Relaxed structures: Cmcm ZrSi2(010) on I41/amd MoB(001)

9 cells of ZrSi2(010) on 13 of MoB(001), with [100] along [2-30]; the film is strained by +2.2% and +1.7% in the plane and −1.2% along its normal. The learned potential PET-MAD placed the film on the substrate, for up to three pairs of terminations. DFT then relaxed up to 6 Å on each side of the interface, with the rest of the substrate held and the rest of the film rigid, and the same atoms of each slab alone.

The interface (78 B, 78 Mo, 72 Si and 36 Zr atoms), relaxed in r2SCAN+rVV10:
264
Lattice="-9.3451 -6.2301 0 6.2301 -9.3451 0 0 0 40.32" pbc="T T F"
B -4.672 -12.456 7.381
B -1.557 -12.456 7.381
B 1.558 -12.456 7.381
B -4.672 -9.341 7.381
B -1.557 -9.341 7.381
B 1.558 -9.341 7.381
B 4.673 -9.341 7.381
B -7.787 -6.226 7.381
B -4.672 -6.226 7.381
B -1.557 -6.226 7.381
B 1.558 -6.226 7.381
B -1.557 -3.111 7.381
B 1.558 -3.111 7.381
Mo -3.115 -14.016 7.711
Mo -3.115 -10.901 7.711
Mo 0 -10.901 7.711
Mo 3.115 -10.901 7.711
Mo -6.231 -7.786 7.711
Mo -3.116 -7.786 7.711
Mo 0 -7.786 7.711
Mo 3.115 -7.786 7.711
Mo -6.231 -4.671 7.711
Mo -3.116 -4.671 7.711
Mo 0 -4.671 7.711
Mo 3.115 -4.671 7.711
Mo 0 -1.556 7.711
Mo -4.673 -12.46 9.611
Mo -1.558 -12.46 9.611
Mo -4.673 -9.345 9.611
Mo -1.558 -9.345 9.611
Mo 1.557 -9.345 9.611
Mo 4.672 -9.345 9.611
Mo -7.788 -6.23 9.611
Mo -4.673 -6.23 9.611
Mo -1.558 -6.23 9.611
Mo 1.557 -6.23 9.611
Mo -4.673 -3.115 9.611
Mo -1.558 -3.115 9.611
Mo 1.557 -3.115 9.611
B -3.117 -14.018 10.243
B -3.117 -10.903 10.243
B -0.002 -10.903 10.243
B 3.113 -10.903 10.243
B -6.232 -7.788 10.243
B -3.117 -7.788 10.243
B -0.002 -7.788 10.243
B 3.113 -7.788 10.243
B -6.232 -4.673 10.243
B -3.117 -4.673 10.243
B -0.002 -4.673 10.243
B 3.113 -4.673 10.243
B -0.002 -1.558 10.243
B -1.559 -14.017 11.315
B -4.674 -10.902 11.315
B -1.559 -10.902 11.315
B 1.556 -10.902 11.315
B -7.789 -7.787 11.315
B -4.674 -7.787 11.315
B -1.559 -7.787 11.315
B 1.556 -7.787 11.315
B 4.671 -7.787 11.315
B -4.674 -4.672 11.315
B -1.559 -4.672 11.315
B 1.556 -4.672 11.315
B -1.559 -1.557 11.315
Mo -3.116 -12.458 12.014
Mo -0.001 -12.458 12.014
Mo -6.231 -9.343 12.014
Mo -3.116 -9.343 12.014
Mo -0.001 -9.343 12.014
Mo 3.114 -9.343 12.014
Mo 6.229 -9.343 12.014
Mo -6.231 -6.228 12.014
Mo -3.116 -6.228 12.014
Mo -0.001 -6.228 12.014
Mo 3.114 -6.228 12.014
Mo -3.116 -3.113 12.014
Mo -0.001 -3.113 12.014
Mo -1.556 -14.019 13.796
Mo -4.675 -10.906 13.798
Mo -1.563 -10.891 13.796
Mo 1.557 -10.905 13.795
Mo -7.793 -7.783 13.805
Mo -4.674 -7.782 13.795
Mo -1.554 -7.796 13.795
Mo 1.557 -7.781 13.798
Mo 4.67 -7.786 13.8
Mo -4.674 -4.671 13.809
Mo -1.561 -4.668 13.797
Mo 1.558 -4.671 13.8
Mo -1.554 -1.559 13.805
B -3.116 -15.565 14.521
B -3.124 -12.46 14.506
B 0.004 -12.456 14.512
B -6.234 -9.342 14.506
B -3.112 -9.343 14.509
B -0.006 -9.344 14.509
B 3.117 -9.345 14.506
B -6.234 -6.229 14.518
B -3.121 -6.231 14.511
B 0.007 -6.227 14.506
B 3.114 -6.228 14.522
B -3.114 -3.113 14.518
B -0.001 -3.122 14.521
B -3.113 -14.02 15.549
B -6.222 -10.906 15.541
B -3.119 -10.894 15.546
B -0.011 -10.901 15.544
B 3.123 -10.899 15.549
B -6.24 -7.787 15.549
B -3.107 -7.786 15.544
B 0.001 -7.793 15.546
B 3.105 -7.781 15.541
B -6.223 -4.663 15.54
B -3.124 -4.679 15.54
B -0.004 -4.667 15.55
B -0.001 -1.556 15.525
Mo -4.665 -12.474 16.249
Mo -1.571 -12.45 16.203
Mo 1.548 -9.355 16.207
Mo -4.665 -9.332 16.207
Mo 4.664 -9.324 16.249
Mo -1.547 -6.237 16.202
Mo 1.548 -6.213 16.249
Mo 1.564 -3.133 16.248
Mo 1.566 -12.444 16.251
Mo -1.559 -9.343 16.265
Mo -7.776 -6.214 16.251
Mo -4.683 -6.243 16.251
Mo -1.572 -3.127 16.252
Mo -0.001 -1.556 17.906
Mo -6.21 -10.897 18.042
Mo 3.092 -7.789 18.043
Mo -3.125 -10.873 18.113
Mo -0.03 -10.904 18.11
Mo -3.088 -7.782 18.11
Mo 0.008 -7.814 18.113
Mo -3.114 -4.703 18.063
Mo -6.232 -4.639 18.061
Mo 3.151 -10.873 18.237
Mo -6.268 -7.813 18.235
Mo -0.028 -4.638 18.249
Mo -3.089 -14.049 18.254
B -1.57 -12.45 18.393
B 1.555 -9.355 18.403
B -4.673 -9.332 18.403
B -1.546 -6.237 18.391
B -4.677 -12.482 18.554
B 4.708 -9.344 18.598
B -7.789 -6.265 18.589
B -4.695 -6.238 18.578
B 1.56 -6.204 18.553
B -4.652 -3.104 18.576
B -1.558 -3.077 18.592
B 1.52 -3.112 18.597
B -1.559 -9.342 19.204
Si 0.454 -12.529 20.33
Si -4.752 -11.341 20.29
Si 1.63 -7.342 20.291
Si -3.578 -6.154 20.336
Zr -0.007 -1.553 20.542
Zr 4.268 -7.781 20.642
Zr -6.255 -5.833 20.635
Zr 1.955 -4.673 20.641
Zr -3.099 -3.505 20.636
Zr -2.082 -11.841 20.668
Zr 0.945 -9.894 20.661
Zr -4.069 -8.789 20.661
Zr -1.041 -6.841 20.667
Si -2.561 -14.481 21.343
Si 3.59 -10.35 21.334
Si -6.714 -8.334 21.333
Si -0.562 -4.202 21.343
Si -1.561 -9.341 21.503
Si -4.676 -4.67 22.61
Si -5.641 -9.963 22.683
Si 2.518 -8.72 22.683
Si -3.671 -12.886 22.754
Si -0.455 -11.006 22.787
Si -2.668 -7.677 22.787
Si -7.81 -6.786 22.846
Si 0.548 -5.797 22.754
Si -1.543 -2.552 22.846
Zr -1.049 -13.521 23.605
Zr 2.105 -11.407 23.612
Zr -3.082 -10.355 23.637
Zr 5.181 -9.313 23.597
Zr -0.041 -8.328 23.637
Zr -5.228 -7.277 23.612
Zr 3.111 -6.227 23.636
Zr -2.074 -5.163 23.604
Zr 1.041 -3.14 23.597
Si -2.598 -14.533 25.722
Si 0.517 -12.457 25.722
Si -2.082 -11.939 25.718
Si -4.675 -11.418 25.722
Si 3.632 -10.38 25.722
Si 1.033 -9.862 25.718
Si -1.56 -9.341 25.722
Si -4.159 -8.824 25.718
Si -6.752 -8.303 25.722
Si 4.148 -7.785 25.718
Si 1.555 -7.265 25.722
Si -1.044 -6.747 25.718
Si -3.637 -6.226 25.722
Si -6.236 -5.709 25.718
Si 2.071 -4.67 25.718
Si -0.522 -4.15 25.722
Si -3.121 -3.632 25.718
Si -0.006 -1.555 25.718
Zr -3.64 -12.975 27.84
Zr -0.525 -10.899 27.84
Zr -5.717 -9.861 27.84
Zr 2.59 -8.822 27.84
Zr -2.602 -7.784 27.84
Zr -7.794 -6.745 27.84
Zr 0.513 -5.707 27.84
Zr -4.679 -4.669 27.84
Zr -1.564 -2.592 27.84
Si -1.043 -13.497 28.614
Si 2.072 -11.42 28.614
Si -3.12 -10.382 28.614
Si 5.187 -9.343 28.614
Si -0.005 -8.305 28.614
Si -5.196 -7.266 28.614
Si 3.11 -6.228 28.614
Si -2.081 -5.19 28.614
Si 1.034 -3.113 28.614
Si -2.081 -11.937 30.161
Si 1.034 -9.86 30.161
Si -4.158 -8.822 30.161
Si 4.149 -7.784 30.161
Si -1.043 -6.745 30.161
Si -6.235 -5.707 30.161
Si 2.072 -4.669 30.161
Si -3.119 -3.63 30.161
Si -0.005 -1.554 30.161
Zr -2.602 -14.535 30.88
Zr 0.513 -12.458 30.88
Zr -4.679 -11.42 30.88
Zr 3.628 -10.382 30.88
Zr -1.564 -9.343 30.88
Zr -6.755 -8.305 30.88
Zr 1.551 -7.267 30.88
Zr -3.64 -6.228 30.88
Zr -0.525 -4.152 30.88
Si -1.039 -13.505 33.027
Si -3.642 -12.972 33.025
Si 2.075 -11.428 33.027
Si -0.527 -10.895 33.025
Si -3.116 -10.39 33.027
Si -5.719 -9.857 33.025
Si 5.191 -9.352 33.027
Si 2.588 -8.819 33.025
Si -0.001 -8.313 33.027
Si -2.604 -7.78 33.025
Si -5.193 -7.275 33.027
Si -7.796 -6.742 33.025
Si 3.114 -6.237 33.027
Si 0.511 -5.704 33.025
Si -2.078 -5.198 33.027
Si -4.681 -4.665 33.025
Si 1.037 -3.122 33.027
Si -1.565 -2.589 33.025

The strained slab of Cmcm ZrSi2(010) alone (72 Si and 36 Zr atoms), relaxed in r2SCAN+rVV10:
108
Lattice="-9.3451 -6.2301 0 6.2301 -9.3451 0 0 0 25.6" pbc="T T F"
Zr -2.085 -11.94 6.618
Zr 1.03 -9.863 6.618
Zr -4.162 -8.825 6.618
Zr 4.145 -7.787 6.618
Zr -1.047 -6.748 6.618
Zr -6.238 -5.71 6.618
Zr 2.068 -4.672 6.618
Zr -3.123 -3.633 6.618
Zr -0.008 -1.557 6.618
Si -2.604 -14.536 6.972
Si 0.511 -12.459 6.972
Si -4.681 -11.421 6.972
Si 3.626 -10.383 6.972
Si -1.566 -9.344 6.972
Si -6.757 -8.306 6.972
Si 1.549 -7.268 6.972
Si -3.642 -6.229 6.972
Si -0.527 -4.153 6.972
Si -3.642 -12.979 8.668
Si -0.527 -10.902 8.668
Si -5.719 -9.864 8.668
Si 2.588 -8.825 8.668
Si -2.604 -7.787 8.668
Si -7.795 -6.749 8.668
Si 0.511 -5.71 8.668
Si -4.68 -4.672 8.668
Si -1.565 -2.595 8.668
Zr -1.046 -13.498 9.529
Zr 2.069 -11.421 9.529
Zr -3.123 -10.383 9.529
Zr 5.184 -9.345 9.529
Zr -0.008 -8.306 9.529
Zr -5.199 -7.268 9.529
Zr 3.107 -6.23 9.529
Zr -2.084 -5.191 9.529
Zr 1.031 -3.115 9.529
Si -2.602 -14.536 11.633
Si 0.513 -12.46 11.633
Si -2.086 -11.942 11.63
Si -4.679 -11.421 11.633
Si 3.628 -10.383 11.633
Si 1.029 -9.865 11.63
Si -1.564 -9.345 11.633
Si -4.163 -8.827 11.63
Si -6.756 -8.306 11.633
Si 4.144 -7.788 11.63
Si 1.551 -7.268 11.633
Si -1.048 -6.75 11.63
Si -3.641 -6.229 11.633
Si -6.24 -5.712 11.63
Si 2.067 -4.673 11.63
Si -0.526 -4.153 11.633
Si -3.125 -3.635 11.63
Si -0.01 -1.558 11.63
Zr -3.644 -12.979 13.752
Zr -0.529 -10.902 13.752
Zr -5.721 -9.864 13.752
Zr 2.586 -8.825 13.752
Zr -2.606 -7.787 13.752
Zr -7.798 -6.748 13.752
Zr 0.509 -5.71 13.752
Zr -4.683 -4.672 13.752
Zr -1.568 -2.595 13.752
Si -1.047 -13.5 14.525
Si 2.068 -11.423 14.525
Si -3.124 -10.384 14.525
Si 5.183 -9.346 14.525
Si -0.009 -8.308 14.525
Si -5.2 -7.269 14.525
Si 3.106 -6.231 14.525
Si -2.085 -5.193 14.525
Si 1.03 -3.116 14.525
Si -2.085 -11.94 16.072
Si 1.03 -9.863 16.072
Si -4.162 -8.825 16.072
Si 4.145 -7.787 16.072
Si -1.047 -6.748 16.072
Si -6.239 -5.71 16.072
Si 2.068 -4.672 16.072
Si -3.123 -3.633 16.072
Si -0.008 -1.557 16.072
Zr -2.606 -14.538 16.791
Zr 0.509 -12.461 16.791
Zr -4.683 -11.423 16.791
Zr 3.624 -10.385 16.791
Zr -1.568 -9.346 16.791
Zr -6.759 -8.308 16.791
Zr 1.548 -7.27 16.791
Zr -3.644 -6.231 16.791
Zr -0.529 -4.155 16.791
Si -1.044 -13.508 18.938
Si -3.646 -12.975 18.936
Si 2.071 -11.431 18.938
Si -0.531 -10.898 18.936
Si -3.12 -10.393 18.938
Si -5.723 -9.86 18.936
Si 5.186 -9.355 18.938
Si 2.584 -8.822 18.936
Si -0.005 -8.316 18.938
Si -2.608 -7.783 18.936
Si -5.197 -7.278 18.938
Si -7.8 -6.745 18.936
Si 3.11 -6.24 18.938
Si 0.507 -5.707 18.936
Si -2.082 -5.201 18.938
Si -4.685 -4.668 18.936
Si 1.033 -3.125 18.938
Si -1.569 -2.592 18.936
